Relaxed crystal structures

RbCuZrTe3 (Cmcm), relaxed in r2SCANh:
{"group": "Cmcm", "cell": {"a": 4.169, "b": 16.376, "c": 10.955}, "sites": [["Rb", "4c", 0, 0.7488, 0.25], ["Cu", "4c", 0, 0.4687, 0.25], ["Zr", "4a", 0, 0, 0], ["Te", "4c", 0, 0.0651, 0.25], ["Te", "8f", 0, 0.38, 0.0542]]}

RbCuHfTe3 (Cmcm), relaxed in r2SCAN+rVV10:
{"group": "Cmcm", "cell": {"a": 4.122, "b": 16.125, "c": 10.869}, "sites": [["Rb", "4c", 0, 0.7493, 0.25], ["Cu", "4c", 0, 0.4661, 0.25], ["Hf", "4a", 0, 0, 0], ["Te", "4c", 0, 0.0647, 0.25], ["Te", "8f", 0, 0.3781, 0.0513]]}
